Relaxed structures from a DFT study of one Xe atom in organosilicate glass (SiCOH) with two methyl groups to three Si (modelled as Si27C18O45H54)

They can include metastable forms, forms that only their symmetry keeps from distorting, and reference structures, such as a clean host or a free molecule. Many lattices were held, and may come from another functional. Learned potentials proposed many of the starting structures, and made any amorphous part.

A cell of the film (18 C, 54 H, 45 O and 27 Si atoms), relaxed in r2SCAN+rVV10:
144
Lattice="12.0142 -0.9735 0.2358 -0.9962 12.2226 0.3549 0.2379 0.334 12.0871" pbc="T T T"
H 6.111 2.834 0.349
O 0.548 6.11 0.338
H 1.137 8.849 0.299
H 3.571 1.613 0.527
Si 2.036 5.522 0.577
H 7.789 2.534 0.834
O 4.149 8.744 0.94
Si 11.216 5.43 1.435
H 10.002 9.718 1.387
H 9.265 11.31 1.612
O 7.967 6.016 1.794
H -0.455 8.738 1.965
C 9.78 10.496 2.126
O 10.776 4.072 2.219
O 2.32 5.404 2.159
H 11.414 1.019 2.412
O 5.791 7.33 2.437
C -0.566 7.753 2.429
Si 4.654 8.478 2.44
H 10.727 10.894 2.501
H 9.691 1.345 2.594
Si 7.303 6.998 2.879
H 1.57 9.784 2.934
O 8.146 8.362 3.019
O 5.234 9.863 3.039
C 10.66 1.411 3.1
H 0.313 7.568 3.056
H 10.584 6.816 3.337
H 3.388 2.776 3.35
H 7.361 3.663 3.41
O 3.44 7.976 3.38
H 0.695 11.238 3.444
Si 11.035 3.156 3.543
Si 8.766 9.789 3.488
H 7.657 1.943 3.735
Si 2.085 4.85 3.669
C 1.497 10.546 3.714
H 2.438 11.106 3.717
O 0.569 4.292 3.783
H 5.777 0.307 3.881
O 7.528 10.762 3.937
H 10.626 0.763 3.982
H 4.36 4.122 3.969
H 1.087 2.029 4.114
C 3.39 3.616 4.051
C 7.404 2.903 4.197
O 7.301 6.192 4.271
Si 5.996 10.407 4.375
H 0.63 0.373 4.542
H 6.405 2.807 4.634
O 2.227 6.099 4.712
H 2.279 0.934 4.846
C 1.23 1.238 4.848
O 10.091 3.661 4.764
O 9.693 9.539 4.8
Si 3.094 7.444 4.872
C 5.091 11.858 5.043
H 3.296 3.227 5.069
H 6.69 0.21 5.396
O -0.286 9.058 5.399
Si 1.179 9.764 5.354
Si 8.655 3.358 5.473
O 6.063 9.2 5.476
O 2.264 8.587 5.647
H 4.19 11.518 5.567
Si 7.962 6.24 5.749
O 9.348 7.059 5.702
O 4.44 7.151 5.729
Si 10.173 8.436 5.877
O 8.216 4.734 6.248
Si 5.636 7.983 6.449
Si 0.662 1.721 6.527
O 1.284 10.855 6.543
H 7.786 11.259 6.514
O 8.774 2.183 6.575
O 11.066 0.926 6.732
O 6.897 6.994 6.707
H 5.752 4.366 6.806
O 1.344 3.11 7.054
H 4.018 4.451 7.143
H 1.152 6.207 7.259
Si 9.573 1.007 7.368
O 9.968 9.053 7.35
H 4.927 2.985 7.54
C 4.973 4.081 7.519
C 7.727 11.613 7.548
O 1.051 0.53 7.572
H 6.675 11.653 7.848
H 2.777 5.927 7.889
O 5.191 8.52 7.907
H 4.076 0.181 8.037
Si 0.911 11.375 8.046
C 1.715 5.788 8.1
H 8.234 10.865 8.165
H 11.108 6.364 8.264
Si 1.199 4.044 8.389
O -0.021 10.267 8.796
O 9.654 1.388 8.949
Si 10.499 8.663 8.852
C 2.486 11.664 8.941
H 1.469 6.377 8.992
H 9.511 6.426 9.011
H 3.081 10.749 9.029
O 11.654 3.106 9.068
C 10.526 6.838 9.063
Si 5.429 4.692 9.195
O 5.379 6.31 9.318
Si 5.563 7.904 9.374
O 6.919 4.131 9.509
O 2.058 3.32 9.572
O 7.084 8.3 9.743
Si 10.426 2.461 9.902
O 9.486 9.4 9.888
H 2.301 12.062 9.941
H 10.961 6.529 10.019
O 9.408 3.668 10.264
O 4.449 4.114 10.358
O 4.557 8.583 10.441
H 1.487 9.114 10.623
H 7.113 11.295 10.577
Si 8.129 9.075 10.722
Si 3.057 3.449 10.842
Si 7.925 4.055 10.777
H 4.063 1.21 11.031
H 11.631 0.756 11.2
C 11.015 1.631 11.436
O 7.982 5.567 11.378
C 7.409 10.625 11.391
C 2.031 9.383 11.533
H 2.225 10.458 11.509
C 3.365 1.809 11.622
H 2.437 1.24 11.746
H 7.267 1.853 11.678
Si 3.598 8.452 11.741
O 8.541 8.073 11.942
H 10.165 1.3 12.042
H 11.611 2.323 12.042
O 2.381 4.41 11.97
O 3.344 6.867 12.006
H 6.529 10.418 12.008
H 8.144 11.157 12.002
C 7.338 2.875 12.068
O 10.34 6.162 12.411
Si 8.77 6.537 12.374

A cell of the film with one added Xe (18 C, 54 H, 45 O, 27 Si and 1 Xe atoms), relaxed in r2SCAN+rVV10:
145
Lattice="12.579 0.0609 0.2249 0.062 11.8359 0.0011 0.2299 -0.0009 12.4264" pbc="T T T"
Si 2.443 9.28 0.229
H 3.062 4.139 0.333
H 7.34 8.173 0.403
O 8.263 11.147 0.368
O 11.85 0.241 0.512
C 6.503 8.876 0.476
Si 4.402 11.733 0.517
H 9.027 5.853 0.695
O 3.528 10.392 0.675
H 11.557 3.141 0.916
Si 2.182 1.947 1.043
C 2.443 3.757 1.15
H 1.485 4.287 1.139
H 1.751 7.096 1.115
H 5.725 8.426 1.102
C 10.964 9.404 1.065
Si 12.328 10.623 1.108
O 3.592 1.158 1.201
H 5.937 6.249 1.247
Si 7.055 10.465 1.224
H 10.664 6.138 1.307
O 5.821 11.534 1.261
H 5.515 4.534 1.385
H 10.029 9.84 1.42
C 9.707 5.655 1.53
C 2.299 7.96 1.508
H 9.876 4.575 1.576
H 11.208 8.537 1.688
C 5.389 5.519 1.85
H 4.329 5.772 1.81
H 3.282 7.614 1.841
H 2.943 3.986 2.095
O 1.157 1.514 2.218
H 1.768 8.327 2.392
O 0.241 10.861 2.422
H 8.929 1.8 2.567
O 7.613 10.244 2.734
O 8.547 7.792 3.003
Si 8.987 6.234 3.117
Si 0.385 0.456 3.156
O 7.683 5.317 3.481
C 8.764 1.703 3.647
Si 6.056 5.455 3.559
H 8.342 0.708 3.817
O 11.538 1.156 3.777
H 2.806 5.311 3.846
Si 8.274 9.201 3.788
H 10.566 10.129 3.775
H 8.023 2.453 3.939
Xe 4.045 10.068 4.01
O 5.444 4.17 4.341
H 1.09 5.493 4.269
O 10.051 6.078 4.351
O 5.703 6.794 4.431
O 1.277 0.195 4.479
Si 10.352 1.968 4.524
O 10.748 3.556 4.54
C 9.821 9.853 4.526
C 2.105 5.44 4.675
O 7.194 8.913 4.978
H 4.962 1.283 5.149
H 2.337 6.402 5.147
O 1.905 2.632 5.231
H 10.254 9.068 5.156
H 9.633 10.724 5.161
Si 10.325 4.871 5.394
H 6.648 1.615 5.577
Si 6.445 7.63 5.609
Si 1.556 1.143 5.755
C 5.608 1.8 5.864
Si 5.297 3.604 5.872
Si 2.277 4.08 5.9
O 10.3 1.493 6.091
O 9.005 4.534 6.276
O 7.555 6.703 6.338
O 3.812 3.996 6.447
O 11.546 5.299 6.373
H 0.443 7.958 6.466
H 11.984 9.439 6.521
H 7.356 10.977 6.516
O 2.771 0.575 6.646
O 0.234 1.125 6.668
O 5.357 8.09 6.694
H 5.453 1.352 6.848
O 6.395 4.359 6.811
Si 7.74 5.237 7.03
O 1.24 4.295 7.153
C 12.311 8.662 7.22
Si 11.333 1.625 7.333
H 8.453 0.154 7.398
H 8.718 10.232 7.365
O 4.091 10.26 7.372
C 7.978 11.038 7.416
H 11.441 8.053 7.482
Si 12.226 4.567 7.676
Si 2.946 11.303 7.821
O 11.438 3.147 7.872
Si 4.852 8.957 7.949
O 1.546 10.537 7.952
O 10.801 0.625 8.478
Si 0.496 9.413 8.454
C 8.043 5.428 8.833
O 3.844 8.034 8.794
H 4.364 3.042 8.894
O 6.08 9.475 8.87
Si 6.938 10.873 8.914
O 5.878 0.327 9.006
H 8.776 6.216 9.026
O 3.266 0.156 9.227
C 12.002 5.537 9.212
H 12.506 6.505 9.179
H 8.407 4.498 9.281
H 7.113 5.711 9.338
H 2.419 5.41 9.431
H 10.94 5.698 9.415
O 1.267 8.337 9.401
O 11.93 10.244 9.545
Si 11.41 11.746 9.828
Si 4.6 0.814 9.895
C 4.457 2.645 9.911
Si 2.712 7.801 9.934
H 12.418 4.976 10.053
H 8.085 2.1 10.252
C 2.638 6.007 10.323
O 7.804 10.81 10.284
O 12.54 0.84 10.426
H 5.323 3.121 10.382
H 3.555 2.937 10.459
H 3.609 5.68 10.712
O 10.21 11.657 10.887
H 1.879 5.786 11.081
O 3.152 8.664 11.234
C 8.028 1.679 11.261
Si 8.65 11.758 11.299
O 4.815 0.204 11.38
H 6.993 1.758 11.609
H 12.363 3.806 11.81
H 8.646 2.29 11.927
H 10.815 2.955 11.871
H 6.322 9.025 11.899
Si 12.714 1.372 11.956
O 1.729 1.505 12.044
C 11.836 2.962 12.262
O 1.233 10 12.44
H 11.033 9.062 12.463

A cell of the film with one added Xe (18 C, 54 H, 45 O, 27 Si and 1 Xe atoms), relaxed in r2SCAN+rVV10:
145
Lattice="12.579 0.0609 0.2249 0.062 11.8359 0.0011 0.2299 -0.0009 12.4264" pbc="T T T"
O 1.037 9.931 0.054
H 2.925 4.248 0.343
Si 2.515 9.322 0.341
O 8.266 11.108 0.358
O 11.91 0.205 0.515
H 7.227 8.163 0.484
C 6.434 8.918 0.48
Si 4.444 11.813 0.512
H 8.928 5.858 0.666
O 3.508 10.529 0.767
Si 2.222 2.005 1.046
H 5.584 8.529 1.048
O 3.688 1.311 1.106
H 11.566 3.088 1.107
C 10.991 9.391 1.114
Si 12.37 10.591 1.129
C 2.403 3.82 1.204
H 10.576 6.19 1.221
H 5.984 6.373 1.182
Si 7.044 10.48 1.236
H 1.429 4.312 1.303
H 5.494 4.674 1.278
O 5.851 11.595 1.277
H 1.977 7.165 1.424
H 10.047 9.849 1.414
H 9.851 4.598 1.496
C 9.646 5.671 1.473
H 4.347 5.949 1.701
C 2.451 8.106 1.724
C 5.397 5.655 1.759
H 11.21 8.556 1.788
H 2.989 4.041 2.1
H 3.448 7.878 2.11
O 1.288 1.443 2.24
O 0.292 10.826 2.439
H 9.105 1.837 2.484
H 1.875 8.527 2.555
O 7.589 10.227 2.748
O 8.536 7.782 3.006
Si 8.96 6.216 3.087
Si 0.491 0.405 3.176
O 7.644 5.313 3.447
Si 6.016 5.493 3.48
C 8.898 1.703 3.552
H 8.481 0.699 3.675
O 11.665 1.147 3.804
H 8.138 2.437 3.838
H 2.722 5.359 3.769
Si 8.257 9.183 3.801
H 10.548 10.111 3.773
O 5.327 4.178 4.139
H 0.975 5.344 4.092
O 10.044 6.027 4.298
O 5.689 6.775 4.447
O 1.379 0.102 4.497
Si 10.447 1.951 4.501
O 10.856 3.537 4.548
C 9.803 9.851 4.529
C 1.965 5.396 4.556
H 4.764 1.252 4.923
H 2.058 6.369 5.05
O 7.194 8.872 5.003
H 9.612 10.737 5.143
H 6.483 1.561 5.199
O 1.847 2.583 5.171
H 10.238 9.083 5.178
Si 10.328 4.841 5.364
C 5.477 1.753 5.585
Si 6.451 7.583 5.636
Si 5.205 3.563 5.653
Si 1.569 1.101 5.755
Si 2.208 4.054 5.789
O 10.316 1.454 6.057
O 8.972 4.439 6.155
O 3.757 3.993 6.289
O 11.47 5.322 6.416
O 7.543 6.625 6.365
H 7.388 11.076 6.472
O 0.23 1.059 6.644
H 5.403 1.296 6.575
O 6.343 4.27 6.568
H 0.361 7.871 6.642
O 2.781 0.623 6.701
O 5.379 8.055 6.734
H 11.892 9.342 6.697
Si 7.689 5.092 6.919
O 1.212 4.282 7.067
H 8.385 0.39 7.309
Si 11.338 1.588 7.309
O 4.134 10.28 7.266
C 12.262 8.597 7.411
H 8.807 10.495 7.358
C 7.997 11.232 7.369
Si 12.213 4.543 7.658
H 11.409 8.003 7.749
O 11.438 3.115 7.826
Si 2.971 11.272 7.792
Si 4.908 9.022 7.929
O 1.583 10.474 7.873
O 10.808 0.615 8.48
Si 0.543 9.426 8.543
C 7.917 4.971 8.736
O 6.154 9.599 8.79
O 5.84 0.443 8.944
H 4.184 3.007 8.898
O 3.92 8.188 8.882
Si 6.953 11.03 8.858
H 7.757 3.925 9.019
H 8.917 5.261 9.06
O 3.269 0.032 9.25
H 12.548 6.415 9.248
C 12.104 5.417 9.262
H 7.186 5.581 9.278
H 2.554 5.511 9.412
O 1.353 8.418 9.531
H 11.072 5.498 9.61
O 12.043 10.34 9.639
Si 4.559 0.804 9.888
C 4.287 2.62 9.919
Si 11.431 11.814 9.864
H 12.655 4.82 9.996
Si 2.812 7.882 10.027
O 7.786 11.003 10.247
C 2.761 6.07 10.331
Xe 9.364 8.016 10.261
H 5.119 3.148 10.397
O 12.5 0.985 10.458
H 8.352 2.307 10.528
H 3.365 2.857 10.459
H 3.732 5.735 10.713
O 10.217 11.695 10.908
H 1.997 5.809 11.071
Si 8.662 11.826 11.336
O 4.865 0.178 11.355
C 8.093 1.76 11.441
O 3.265 8.664 11.377
H 7.013 1.842 11.598
H 6.342 9.071 11.87
Si 12.708 1.415 12.016
H 12.213 3.84 11.986
O 1.726 1.578 12.063
H 10.736 2.881 12.127
H 8.583 2.254 12.286
C 11.78 2.946 12.446
H 11.092 8.995 12.529

A cell of the film with one added Xe (18 C, 54 H, 45 O, 27 Si and 1 Xe atoms), relaxed in r2SCAN+rVV10:
145
Lattice="12.579 0.0609 0.2249 0.062 11.8359 0.0011 0.2299 -0.0009 12.4264" pbc="T T T"
C 11.267 2.186 0.241
H 7.582 8.334 0.168
H 4.132 7.171 0.259
C 6.653 8.892 0.332
Si 2.553 9.039 0.271
O 8.132 11.352 0.288
H 3.043 4.209 0.422
H 10.363 1.615 0.479
Si 4.28 11.685 0.484
O 3.32 10.408 0.677
H 9.184 5.832 0.863
C 3.362 7.533 0.945
O 1.044 9.126 0.865
Si 2.13 1.992 0.959
H 6.011 8.295 0.987
O 3.524 1.173 1.106
H 1.425 4.312 1.145
H 2.62 6.736 1.066
C 10.823 9.433 1.091
Si 7.015 10.511 1.132
H 11.61 2.665 1.163
C 2.387 3.789 1.19
H 6.111 5.967 1.222
H 9.997 10.14 1.204
Si 12.434 10.279 1.27
O 5.676 11.433 1.252
H 5.865 4.237 1.526
H 10.773 6.248 1.524
H 4.524 5.371 1.73
C 9.844 5.707 1.728
H 10.086 4.643 1.82
H 10.706 8.639 1.831
C 5.597 5.245 1.864
H 3.828 7.701 1.919
O 1.063 1.464 2.058
H 2.83 3.981 2.172
H 8.838 2.19 2.62
O 7.604 10.284 2.626
O 12.562 10.999 2.734
Si 0.275 0.553 3.121
O 8.507 7.827 3.073
Si 9.03 6.302 3.267
O 7.763 5.333 3.63
Si 6.129 5.407 3.608
H 8.373 0.858 3.681
O 11.498 1.387 3.749
C 8.714 1.898 3.67
Si 8.171 9.276 3.76
H 10.466 10.147 3.83
H 2.801 5.49 4.031
H 7.928 2.53 4.093
Xe 2.917 9.327 4.218
O 5.675 6.802 4.34
O 1.217 0.342 4.414
H 1.056 5.562 4.373
O 5.495 4.185 4.469
O 10.057 6.239 4.542
Si 10.302 2.126 4.556
C 9.669 9.964 4.556
O 10.691 3.707 4.689
C 2.051 5.541 4.827
O 6.99 9.028 4.869
H 9.467 10.897 5.088
O 1.83 2.731 5.299
H 10.038 9.235 5.283
H 5.082 1.353 5.37
H 2.207 6.489 5.352
Si 6.34 7.7 5.523
Si 10.298 5.011 5.574
Si 1.494 1.213 5.741
H 6.735 1.761 5.862
Si 5.3 3.703 6.022
Si 2.235 4.149 6.01
O 10.254 1.539 6.083
C 5.676 1.914 6.098
H 0.273 8.091 6.197
O 7.503 6.853 6.272
H 11.869 9.619 6.349
O 8.962 4.694 6.443
O 3.779 4.05 6.528
H 7.281 11.048 6.453
O 2.73 0.612 6.58
O 11.519 5.392 6.573
O 5.228 8.084 6.619
O 0.18 1.113 6.666
O 6.338 4.556 6.95
C 12.182 8.797 7
H 5.499 1.484 7.084
Si 7.68 5.458 7.106
H 8.391 0.205 7.342
Si 11.283 1.636 7.332
O 1.216 4.332 7.284
H 11.297 8.206 7.257
O 4.115 10.334 7.284
H 8.661 10.287 7.261
C 7.918 11.088 7.342
Si 2.922 11.324 7.736
Si 12.199 4.571 7.823
O 1.549 10.506 7.832
O 11.409 3.141 7.897
Si 4.802 8.996 7.875
Si 0.425 9.423 8.261
O 10.714 0.63 8.459
O 3.77 8.155 8.772
O 6.075 9.454 8.773
H 4.314 3.017 8.946
C 7.971 5.814 8.885
Si 6.909 10.867 8.851
O 5.83 0.297 9.01
H 8.797 6.522 9.012
O 1.137 8.241 9.123
O 3.207 0.158 9.161
H 7.078 6.263 9.333
H 8.21 4.9 9.439
C 11.947 5.397 9.439
O 11.915 10.252 9.423
H 2.414 5.49 9.475
H 12.334 6.418 9.463
H 10.879 5.415 9.681
Si 2.564 7.903 9.833
Si 11.382 11.732 9.775
Si 4.536 0.767 9.883
H 8.173 2.016 9.872
C 4.403 2.599 9.954
H 12.454 4.821 10.22
O 7.817 10.788 10.197
O 12.501 0.855 10.347
C 2.605 6.136 10.339
H 5.262 3.07 10.441
H 3.493 2.875 10.498
H 3.59 5.871 10.738
C 8.105 1.726 10.927
O 10.225 11.589 10.89
H 1.855 5.91 11.104
O 2.756 8.934 11.074
Si 8.637 11.795 11.176
O 4.728 0.087 11.341
H 7.078 1.9 11.262
H 8.762 2.385 11.504
H 6.387 9.014 11.79
Si 12.793 1.082 11.935
O 1.695 1.686 11.914
H 11.222 2.972 11.955
H 10.978 8.989 12.517
O 12.864 11.433 12.58

A cell of the film with one added Xe (18 C, 54 H, 45 O, 27 Si and 1 Xe atoms), relaxed in r2SCAN+rVV10:
145
Lattice="12.579 0.0609 0.2249 0.062 11.8359 0.0011 0.2299 -0.0009 12.4264" pbc="T T T"
O 8.081 11.323 0.25
C 6.541 8.896 0.32
H 10.248 1.993 0.414
C 11.225 2.486 0.376
H 3.008 4.374 0.416
Si 2.533 9.147 0.362
Si 4.232 11.754 0.431
O 0.924 9.296 0.517
H 9.342 5.985 0.814
O 3.194 10.571 0.78
O 3.568 1.339 0.922
Si 2.15 2.13 0.902
H 4.031 7.328 0.981
H 5.941 8.296 1.011
C 10.736 9.582 0.987
Si 12.344 10.441 1.077
Si 6.942 10.516 1.102
C 2.398 3.916 1.198
H 1.431 4.429 1.227
H 6.186 5.963 1.173
H 9.911 10.267 1.188
O 5.632 11.485 1.189
H 11.518 2.735 1.399
H 5.894 4.231 1.426
C 3.139 7.774 1.427
H 10.903 6.411 1.536
H 2.382 6.988 1.516
H 4.598 5.397 1.714
C 9.98 5.844 1.693
H 10.699 8.767 1.715
H 10.243 4.784 1.757
C 5.671 5.234 1.807
O 1.164 1.523 2.031
H 2.89 4.068 2.162
H 3.394 8.107 2.437
H 8.964 2.252 2.515
O 7.509 10.274 2.606
O 12.58 11.074 2.565
Si 0.363 0.561 3.037
O 8.544 7.867 3.081
Si 9.122 6.356 3.236
H 8.518 0.848 3.492
C 8.824 1.897 3.542
O 7.882 5.334 3.546
Si 6.246 5.355 3.544
O 11.62 1.413 3.736
Si 8.127 9.302 3.751
H 10.354 10.323 3.757
H 3.124 5.202 3.917
H 8.006 2.481 3.974
H 1.381 5.412 4.202
O 1.322 0.223 4.295
O 5.75 6.726 4.29
Xe 0.676 8.498 4.29
O 5.673 4.099 4.4
Si 10.38 2.142 4.48
O 10.147 6.276 4.512
C 9.604 10.077 4.515
O 10.748 3.728 4.592
C 2.359 5.344 4.685
O 6.967 8.993 4.871
H 9.366 10.985 5.073
O 1.997 2.575 5.239
H 2.572 6.3 5.171
H 10.059 9.363 5.211
H 5.285 1.249 5.278
Si 10.43 5.029 5.51
Si 6.379 7.617 5.495
Si 1.573 1.072 5.646
H 6.938 1.637 5.789
Si 5.494 3.589 5.947
Si 2.435 3.996 5.92
O 10.287 1.561 6.008
C 5.879 1.803 6.013
O 7.587 6.807 6.213
O 11.72 5.359 6.441
H 7.329 11.006 6.429
O 2.742 0.413 6.533
O 0.219 1.022 6.515
O 3.967 3.88 6.469
O 9.142 4.728 6.451
O 5.245 7.881 6.609
O 6.516 4.456 6.88
H 5.678 1.376 6.997
Si 7.804 5.429 7.066
H 11.202 9.339 7.119
Si 11.358 1.606 7.225
O 1.395 4.25 7.163
H 12.049 7.784 7.202
O 4.043 10.088 7.167
H 8.667 10.22 7.279
C 7.928 11.026 7.344
H 8.41 0.138 7.383
O 1.446 10.261 7.633
Si 2.846 11.064 7.629
Si 12.381 4.521 7.693
O 11.563 3.11 7.769
C 11.684 8.624 7.795
Si 4.794 8.825 7.835
O 10.789 0.615 8.366
H 10.915 8.25 8.481
Si 0.387 9.434 8.554
H 4.06 2.743 8.705
O 6.07 9.344 8.693
O 3.787 8.023 8.8
Si 6.858 10.777 8.804
O 5.708 0.151 8.908
C 8.02 5.807 8.852
H 8.825 6.534 9.001
O 3.158 11.653 9.107
C 12.136 5.359 9.304
H 7.102 6.24 9.265
H 8.259 4.904 9.423
H 12.619 6.336 9.368
H 11.064 5.487 9.487
O 1.228 8.384 9.469
H 2.456 5.46 9.641
C 4.158 2.39 9.738
O 12.178 10.552 9.729
Si 11.31 0.106 9.817
Si 4.39 0.571 9.772
H 7.87 2.005 9.869
Si 2.688 7.884 9.993
H 12.538 4.724 10.102
H 5.003 2.918 10.192
O 7.731 10.753 10.179
H 3.243 2.667 10.269
O 12.28 1.284 10.381
C 2.637 6.117 10.498
O 10.111 11.725 10.8
C 7.869 1.704 10.923
H 3.606 5.838 10.928
Si 8.524 11.806 11.137
H 1.863 5.927 11.248
O 3.137 8.837 11.232
H 6.85 1.815 11.306
O 4.7 11.814 11.264
H 8.51 2.4 11.474
H 6.221 9.009 11.806
O 1.618 1.893 11.893
Si 12.674 1.385 11.959
H 11.338 3.417 12.239
H 10.816 9.159 12.414
H 7.693 8.342 12.534
O 12.684 11.693 12.487

A cell of the film with one added Xe (18 C, 54 H, 45 O, 27 Si and 1 Xe atoms), relaxed in r2SCAN+rVV10:
145
Lattice="12.579 0.0609 0.2249 0.062 11.8359 0.0011 0.2299 -0.0009 12.4264" pbc="T T T"
H 10.423 2.386 0.283
C 11.469 2.709 0.263
Si 2.533 9.093 0.293
O 0.949 9.456 0.292
O 8.065 11.537 0.348
Si 4.367 11.567 0.279
O 12.208 11.824 0.507
H 3.38 3.876 0.567
H 8.717 5.815 0.677
H 6.918 7.962 0.726
H 5.456 5.331 1.111
Si 7.131 10.395 1.063
O 5.606 10.962 1.112
O 3.529 0.772 1.243
Si 2.266 1.787 1.168
H 10.38 6.088 1.228
C 10.811 9.448 1.162
Si 12.375 10.393 1.236
H 11.742 2.998 1.285
Xe 6.431 2.634 1.373
C 2.777 3.527 1.411
H 9.965 10.079 1.444
H 1.897 4.175 1.49
H 9.605 4.52 1.501
C 9.432 5.601 1.48
H 5.398 7.027 1.59
H 10.825 8.566 1.808
H 4.005 5.995 1.868
C 5.096 6.018 1.878
C 3.004 8.634 2.011
H 4.082 8.577 2.174
O 1.192 1.355 2.303
H 3.372 3.634 2.323
H 2.552 7.693 2.336
O 0.251 10.712 2.547
O 7.62 10.205 2.608
H 8.945 1.322 2.701
H 2.617 9.42 2.672
Si 8.786 6.171 3.103
O 8.459 7.758 3.053
Si 0.42 0.312 3.259
O 7.401 5.38 3.456
Si 5.788 5.643 3.538
H 2.482 5.215 3.733
C 8.782 1.448 3.776
Si 8.186 9.203 3.76
H 10.503 10.066 3.811
O 11.588 1.047 3.881
H 8.095 2.287 3.916
H 8.289 0.541 4.134
H 0.749 5.22 4.125
O 5.108 4.331 4.221
O 9.881 5.882 4.284
C 1.756 5.311 4.544
O 5.505 6.909 4.53
C 9.732 9.813 4.542
O 1.308 0.053 4.593
Si 10.361 1.792 4.629
O 10.667 3.399 4.648
O 7.045 8.998 4.924
H 4.77 1.405 5.038
H 1.86 6.316 4.968
O 1.811 2.536 5.249
H 10.125 9.005 5.173
H 9.566 10.68 5.185
H 6.463 1.812 5.354
Si 10.144 4.741 5.399
Si 6.372 7.709 5.64
C 5.438 1.95 5.712
Si 1.541 1.057 5.841
Si 5.063 3.743 5.753
Si 2.057 4.043 5.84
O 10.311 1.301 6.188
O 8.777 4.424 6.217
O 7.548 6.748 6.221
O 3.593 4.095 6.384
O 11.287 5.239 6.442
H 7.35 10.963 6.48
H 0.339 8.013 6.642
H 5.37 1.492 6.702
O 6.16 4.525 6.666
O 2.775 0.569 6.752
O 0.234 1.047 6.778
H 11.88 9.504 6.815
Si 7.574 5.27 6.929
O 5.408 8.098 6.866
O 1.037 4.256 7.098
H 8.499 0.148 7.274
H 8.727 10.223 7.31
Si 11.321 1.505 7.436
O 4.108 10.247 7.425
C 8.006 11.046 7.352
C 12.259 8.71 7.468
Si 12.04 4.501 7.701
H 11.406 8.102 7.786
O 11.319 3.048 7.919
Si 2.991 11.299 7.924
Si 4.899 9.006 8.093
O 1.6 10.53 8.119
O 10.831 0.511 8.608
H 4.244 3.074 8.73
C 7.845 5.45 8.739
Si 0.562 9.414 8.664
O 5.966 0.436 8.927
H 2.463 5.427 8.866
H 8.7 6.103 8.939
O 6.145 9.585 8.946
Si 7.015 10.969 8.883
O 3.95 8.169 9.082
H 8.026 4.484 9.221
H 6.965 5.908 9.206
H 12.392 6.405 9.238
O 3.38 0.157 9.31
C 11.881 5.44 9.266
H 10.83 5.604 9.521
O 1.35 8.307 9.553
H 8.677 1.994 9.75
C 4.469 2.744 9.75
Si 4.714 0.932 9.845
O 12.073 10.266 9.832
C 2.705 5.777 9.873
Si 2.746 7.601 10.022
Si 11.476 11.755 10.007
H 5.34 3.303 10.105
H 12.33 4.851 10.073
H 3.7 5.394 10.124
O 7.912 10.949 10.233
H 3.609 3.01 10.374
O 12.535 0.974 10.536
H 1.994 5.333 10.576
C 8.328 1.868 10.783
H 7.272 2.137 10.818
O 10.283 11.653 11.082
Si 8.634 0.108 11.248
O 5.051 0.489 11.374
H 8.881 2.576 11.407
O 3.017 7.954 11.589
H 6.824 8.855 11.648
Si 12.772 1.324 12.113
O 1.766 1.619 12.133
H 11.769 3.595 12.052
H 8.482 8.625 12.215
O 3.597 10.399 12.236
C 7.455 8.812 12.542
H 10.889 9.12 12.554
